Relaxed surfaces of Ag6SnF12 (R-3)

Miller indices refer to the conventional cell with roughly a = 10.0 Å, c = 9.6 Å. A slab's termination, or an adsorbate's site, needn't be the most stable one. Unless it was free, the lattice is the bulk crystal's, which may come from another functional.

A (0001) slab (24 Ag, 48 F and 4 Sn atoms, net moment 8 μB), relaxed in r2SCAN:
76
Lattice="10.1001 0 0 5.0501 8.747 0 0 0 26.3721" pbc="T T F"
F 1.614 0.504 7.292
F 8.856 1.145 7.292
F 4.68 7.097 7.292
F 11.276 4.14 7.873
F 8.048 5.658 7.873
F 10.977 7.695 7.873
Ag 9.188 3.628 8.179
Ag 12.464 6.143 8.179
Ag 8.648 7.723 8.179
Sn 0 0 8.303
Ag 6.531 0.969 8.45
Ag 2.624 2.607 8.45
Ag 5.996 5.171 8.45
F 4.141 1.053 8.742
F 7.118 3.06 8.742
F 3.891 4.635 8.742
F 10.437 1.603 9.442
F 6.269 7.654 9.442
F 13.594 8.237 9.442
F 9.631 4.25 10.555
F 11.705 6.215 10.555
F 8.965 7.029 10.555
F 6.31 1.046 10.947
F 2.801 2.759 10.947
F 6.039 4.942 10.947
Ag 4.147 0.771 11.279
Ag 7.359 3.206 11.279
Ag 3.644 4.77 11.279
Sn 10.1 5.831 11.65
Ag 10.96 2.189 11.762
Ag 6.516 6.908 11.762
Ag 12.824 8.397 11.762
F 2.185 0.169 12.172
F 8.862 1.807 12.172
F 4.104 6.771 12.172
F 11.227 4.633 12.741
F 8.499 5.454 12.741
F 10.574 7.407 12.741
F 4.576 1.34 13.631
F 6.652 3.293 13.631
F 3.923 4.114 13.631
F 11.046 1.976 14.2
F 6.289 6.94 14.2
F 12.966 8.578 14.2
Ag 2.326 0.35 14.61
Ag 8.634 1.839 14.61
Ag 4.191 6.558 14.61
Sn 5.05 2.916 14.722
Ag 11.506 3.977 15.093
Ag 7.791 5.541 15.093
Ag 11.003 7.976 15.093
F 9.112 3.805 15.425
F 12.349 5.988 15.425
F 8.84 7.701 15.425
F 6.185 1.718 15.817
F 3.446 2.531 15.817
F 5.52 4.497 15.817
F 1.556 0.509 16.931
F 8.881 1.093 16.931
F 4.713 7.144 16.931
F 11.259 4.112 17.63
F 8.032 5.687 17.63
F 11.009 7.694 17.63
Ag 9.155 3.576 17.922
Ag 12.526 6.14 17.922
Ag 8.62 7.778 17.922
Sn 0 0 18.069
Ag 6.502 1.024 18.193
Ag 2.686 2.604 18.193
Ag 5.962 5.119 18.193
F 4.173 1.052 18.499
F 7.103 3.089 18.499
F 3.874 4.607 18.499
F 10.47 1.65 19.081
F 6.294 7.602 19.081
F 13.536 8.242 19.081

A (11-20) slab (18 Ag, 36 F and 3 Sn atoms, net moment 6 μB), relaxed in r2SCAN:
57
Lattice="6.6773 0 0 -1.923 8.5226 0 0 0 29.1006" pbc="T T F"
F 2.625 5.335 7.89
F 0.268 1.348 7.999
F 3.95 2.861 8.191
Ag 4.604 4.893 8.202
F -1.464 7.049 8.195
Ag 1.704 3.141 8.305
F -0.053 4.543 8.485
Ag 1.07 6.725 8.713
F 2.831 8.383 9.072
Sn -0.003 0.04 9.424
F 1.95 0.147 9.812
Ag 3.696 1.947 10.254
F 4.687 4.18 10.635
F 6.283 1.493 10.724
Ag 0.143 3.851 10.943
F 4.638 7.297 10.939
F 1.263 5.9 10.953
F 2.101 3.195 11.625
Ag 3.382 5.361 11.888
F 3.661 0.82 12.229
Ag 0.407 7.414 12.267
F -0.895 5.508 13.015
Ag 5.622 0.359 13.08
F -0.499 2.771 13.331
F 2.589 6.75 13.373
F 1.068 0.092 13.556
Ag 2.18 2.262 13.608
F 3.786 4.023 14.193
Sn -0.961 4.261 14.55
F 0.968 4.5 14.908
Ag 2.574 6.26 15.493
F 3.686 8.43 15.545
F 2.165 1.772 15.728
F 5.253 5.751 15.769
Ag -0.868 8.163 16.02
F 5.649 3.014 16.085
Ag 4.348 1.109 16.834
F 1.093 7.703 16.872
Ag 1.372 3.162 17.213
F 2.654 5.327 17.476
F 3.492 2.623 18.148
F 0.116 1.225 18.162
Ag 4.612 4.671 18.158
F -1.529 7.029 18.377
F 0.068 4.343 18.466
Ag 1.058 6.575 18.846
F 2.804 8.376 19.289
Sn 4.757 8.483 19.677
F 1.923 0.139 20.028
Ag 3.685 1.798 20.388
F 4.807 3.979 20.615
Ag 3.05 5.381 20.796
F 6.219 1.474 20.906
Ag 0.15 3.63 20.898
F 0.805 5.662 20.91
F 4.486 7.174 21.102
F 2.13 3.188 21.211

A (01-12) slab (18 Ag, 36 F and 3 Sn atoms, net moment 6 μB), relaxed in r2SCAN:
57
Lattice="6.6773 0 0 0 10.1001 0 0 0 27.8926" pbc="T T F"
F 3.941 3.902 7.286
Ag 3.864 5.867 7.97
F 1.35 6.288 8.286
Ag 3.193 2.43 8.583
F 0.77 3.448 8.612
F 3.779 7.772 8.901
Ag 1.856 8.609 9.412
F 2.123 0.845 9.588
F 5.617 5.44 9.563
Sn 0.866 5.054 9.746
F 6.507 9.311 9.743
Ag 6.674 1.5 10.004
F 2.783 4.684 10.051
F 4.656 2.218 10.5
Ag 5.255 7.865 10.765
F 0.96 6.632 10.954
F 0.409 3.867 11.274
F 3.154 8.885 11.541
Ag 4.547 4.168 11.658
Ag 3.118 0.932 11.925
F 4.44 6.343 12.132
F 0.56 1.156 12.441
F 6.497 8.525 12.759
Ag 2.339 7.366 12.852
F 3.001 2.872 12.983
Ag 1.041 3.596 13.633
F 4.785 0.494 13.688
Sn 0 0 13.946
F 5.58 4.089 13.892
F 1.097 6.011 14
F 1.892 9.606 14.204
Ag 5.636 6.505 14.26
F 3.676 7.228 14.909
Ag 4.338 2.734 15.04
F 0.181 1.575 15.133
F 6.117 8.944 15.451
F 2.237 3.757 15.76
Ag 3.56 9.168 15.968
Ag 2.13 5.932 16.235
F 3.523 1.215 16.352
F 6.268 6.233 16.618
F 5.717 3.468 16.939
Ag 1.423 2.235 17.128
F 2.021 7.882 17.393
F 3.894 5.416 17.842
Ag 0.003 8.6 17.889
F 0.17 0.789 18.149
Sn 5.811 5.046 18.147
F 1.06 4.66 18.33
F 4.555 9.255 18.305
Ag 4.821 1.492 18.481
F 2.899 2.328 18.991
F 5.908 6.652 19.28
Ag 3.485 7.67 19.309
F 5.327 3.812 19.606
Ag 2.814 4.233 19.923
F 2.736 6.198 20.607

A (21-31) slab (24 Ag, 48 F and 4 Sn atoms, net moment 8 μB), relaxed in r2SCAN with the first 34 atoms held:
76
Lattice="6.6773 0 0 2.8845 13.7452 0 0 0 27.5923" pbc="T T F"
F 3.001 5.634 11.363
F 0.123 0 11.609
F 7.199 7.683 11.674
F 2.895 9.217 11.953
Ag 4.333 3.715 12.054
Ag 7.548 13.689 12.142
Ag 4.531 7.393 12.156
Sn 7.639 9.53 12.231
Ag 7.729 5.37 12.319
Ag 4.069 11.667 12.305
Ag 1.383 1.599 12.407
F 5.706 9.842 12.508
F 8.079 11.376 12.787
F 5.593 5.314 12.852
F 5.6 13.425 13.098
F 2.208 3.449 13.27
F 5.592 2.141 13.462
F 7.763 8.992 14.13
F 4.469 7.684 14.322
F 3.962 11.453 14.495
F 7.761 5.819 14.74
F 8.16 13.502 14.805
F 0.972 1.291 15.084
Ag 5.294 9.534 15.185
Ag 5.625 5.762 15.273
Ag 5.493 13.211 15.287
Sn 5.716 1.603 15.362
Ag 2.146 3.74 15.437
Ag 2.345 7.417 15.538
Ag 8.691 11.189 15.451
F 3.783 1.916 15.639
F 6.156 3.449 15.918
F 6.555 11.132 15.983
F 3.677 5.498 16.229
F 6.403 4.437 7.267
F 1.9 7.828 8.538
F 5.559 9.574 8.493
F 6.203 1.839 8.556
F 5.042 13.705 8.681
F 1.907 3.464 8.808
Ag 3.643 1.661 8.996
Sn 6.638 3.741 9.033
Ag 2.986 5.792 9.064
Ag 6.543 7.747 9.085
Ag 6.116 11.643 9.147
Ag 3.05 13.47 9.211
Ag 3.314 9.409 9.316
F 4.684 3.964 9.405
F 7.678 13.209 9.59
F 7.055 5.6 9.71
F 4.631 7.372 9.889
F 3.762 11.519 10.008
F 7.577 10.093 10.341
F 6.798 3.19 10.938
F 3.57 1.807 11.344
F 3.108 9.325 16.248
F 6.557 7.942 16.655
F 5.778 1.04 17.251
F 5.8 13.359 17.584
F 2.046 3.761 17.704
F 6.3 5.532 17.882
F 8.561 11.669 18.002
F 1.993 7.168 18.188
Ag 3.363 1.724 18.277
Ag 6.512 11.408 18.381
Ag 3.445 13.234 18.445
Ag 6.811 3.386 18.507
Ag 3.692 5.341 18.528
Sn 6.716 7.391 18.559
Ag 3.035 9.472 18.596
F 4.77 7.669 18.784
F 4.52 11.173 18.911
F 7.151 9.293 19.037
F 1.119 1.559 19.099
F 4.777 3.305 19.054
F 6.952 6.695 20.325
